Relaxed structures: R-3m B6As(0001) on Fddd Ag2SeO4(001)

1 cell of B6As(0001) on 1 of Ag2SeO4(001), with [2-1-10] along [100]; the film is strained by −2.1% and −2.8% in the plane and +1.0% along its normal. The learned potential PET-MAD placed the film on the substrate, for up to three pairs of terminations. DFT then relaxed up to 6 Å on each side of the interface, with the rest of the substrate held and the rest of the film rigid, and the same atoms of each slab alone.

The interface (14 Ag, 10 As, 60 B, 28 O and 7 Se atoms), relaxed in r2SCAN+rVV10:
119
Lattice="5.9573 0 0 -2.9787 5.1951 0 0 0 56" pbc="T T F"
O 0.94 1.032 7.423
O 2.039 4.182 7.42
Se 0 0.008 8.319
Ag 2.904 1.873 8.417
Ag 0.074 3.35 8.412
O 4.977 0.986 9.264
O -2 4.221 9.261
O 2.433 1.611 10.747
O 0.542 3.586 10.749
Ag 4.515 0.735 11.61
Ag -1.539 4.465 11.607
Se 1.488 2.599 11.686
O 0.554 1.604 12.629
O 2.425 3.591 12.629
O 3.914 0.993 13.947
O -0.936 4.202 13.947
Se 2.979 0 14.904
Ag 0 1.893 14.904
Ag 2.979 3.302 14.904
O 2.043 0.993 15.86
O 0.936 4.202 15.86
O -0.554 1.604 17.178
O 3.532 3.591 17.178
Ag 1.489 0.704 18.135
Se -1.489 2.598 18.135
Ag 1.489 4.491 18.135
O 3.532 1.604 19.091
O -0.554 3.591 19.091
O 0.936 0.993 20.41
O 2.043 4.202 20.41
Se 0 0 21.366
Ag 2.979 1.893 21.366
Ag 0 3.302 21.366
O 5.022 0.993 22.322
O -2.043 4.202 22.322
O 2.425 1.604 23.641
O 0.554 3.591 23.641
Ag -1.563 4.522 24.495
Se 1.502 2.621 24.588
Ag 4.462 0.864 24.666
O 2.431 3.587 25.546
O 0.557 1.656 25.57
O -0.931 4.293 26.604
O 3.766 1.138 27.005
Se 0.505 4.67 27.365
Ag 0.863 1.613 27.849
Ag 3.675 2.931 28.252
O -0.385 4.873 28.927
O 2.811 4.853 28.868
B 5.12 0.127 29.96
B 3.316 0.156 30.026
B 4.173 1.658 30.071
As 1.202 2.428 30.264
B -0.37 1.513 31.041
B 2.774 1.495 31.049
B 1.22 4.262 31.056
B 4.179 2.276 31.69
B -0.147 5.093 31.707
B 2.573 5.116 31.702
As -1.773 4.16 32.182
B 3.243 1.238 32.774
B 5.119 1.253 32.772
B 1.219 4.817 32.766
B 0.271 1.909 33.945
B 2.132 1.89 33.946
B 1.221 3.514 33.945
As -1.77 4.174 34.554
B 1.183 0.876 35.024
B -0.127 3.237 35.023
B 2.567 3.2 35.026
B 2.543 1.639 35.689
B -0.151 1.679 35.692
B 1.23 4 35.69
As 4.186 0.701 36.172
B 1.2 1.364 36.777
B 0.284 2.983 36.774
B 2.139 2.969 36.774
B 1.215 0.05 37.937
B -0.846 3.628 37.938
B 3.254 3.637 37.939
As 4.187 0.712 38.543
B 4.162 2.608 39.022
B -0.412 4.932 39.025
B 2.852 4.969 39.021
B 1.23 0.537 39.688
B -0.435 3.37 39.688
B 2.828 3.41 39.69
As 1.207 2.433 40.17
B 4.179 3.096 40.775
B -2.694 4.715 40.772
B -0.84 4.701 40.772
B 3.254 0.174 41.937
B 5.111 0.164 41.937
B 4.194 1.782 41.935
As 1.208 2.443 42.541
B -0.412 1.468 43.023
B 2.852 1.506 43.019
B 1.183 4.34 43.02
B 4.209 2.269 43.686
B -0.151 5.142 43.688
B 2.543 5.102 43.686
As -1.771 4.165 44.121
B 5.123 1.239 44.767
B 3.258 1.257 44.767
B 1.198 4.822 44.77
B 0.273 1.895 45.946
B 2.145 1.904 45.948
B 1.205 3.525 45.951
As -1.77 4.176 46.486
B 1.211 0.837 47.009
B -0.176 3.236 47.017
B 2.589 3.243 47.019
B -0.244 1.594 47.665
B 2.661 1.6 47.667
B 1.206 4.12 47.673
As 4.185 0.702 48.591
B 1.207 1.51 48.562
B 0.403 2.899 48.573
B 2.008 2.9 48.572

The strained slab of R-3m B6As(0001) alone (10 As and 60 B atoms), relaxed in r2SCAN+rVV10:
70
Lattice="5.9573 0 0 -2.9787 5.1951 0 0 0 32" pbc="T T F"
B 3.407 0.251 6.777
B 4.989 0.255 6.779
B 4.195 1.622 6.779
As 1.219 2.451 6.803
B 2.749 1.543 7.688
B -0.316 1.55 7.688
B 1.223 4.232 7.688
B 4.193 2.314 8.341
B -0.165 5.098 8.34
B 2.608 5.106 8.341
As -1.76 4.166 8.873
B 3.264 1.244 9.404
B 5.126 1.252 9.403
B 1.224 4.826 9.404
B 0.283 1.911 10.585
B 2.143 1.893 10.586
B 1.23 3.519 10.584
As -1.76 4.178 11.221
B 1.194 0.879 11.669
B -0.116 3.24 11.668
B 2.577 3.202 11.671
B 2.554 1.641 12.334
B -0.14 1.681 12.337
B 1.24 4.003 12.335
As 4.196 0.704 12.817
B 1.211 1.366 13.421
B 0.295 2.985 13.418
B 2.149 2.971 13.418
B 1.226 0.052 14.582
B -0.836 3.63 14.583
B 3.264 3.64 14.584
As 4.198 0.714 15.188
B 4.173 2.61 15.667
B -0.401 4.934 15.669
B 2.862 4.971 15.666
B 1.24 0.539 16.333
B -0.425 3.373 16.332
B 2.838 3.412 16.335
As 1.218 2.435 16.815
B -1.768 3.098 17.42
B -2.684 4.717 17.417
B -0.829 4.703 17.416
B 3.264 0.176 18.582
B 5.122 0.166 18.581
B 4.205 1.784 18.58
As 1.219 2.446 19.186
B -0.401 1.471 19.668
B 2.862 1.508 19.664
B 1.194 4.342 19.665
B 4.219 2.271 20.331
B -0.14 5.144 20.333
B 2.554 5.104 20.33
As -1.761 4.167 20.766
B 5.133 1.242 21.412
B 3.269 1.259 21.412
B 1.208 4.824 21.415
B 0.284 1.898 22.591
B 2.156 1.906 22.593
B 1.216 3.527 22.596
As -1.759 4.178 23.13
B 1.221 0.84 23.654
B -0.165 3.238 23.662
B 2.6 3.245 23.663
B -0.234 1.597 24.31
B 2.671 1.602 24.311
B 1.217 4.122 24.318
As 4.195 0.704 25.236
B 1.218 1.512 25.207
B 0.413 2.901 25.218
B 2.019 2.902 25.217
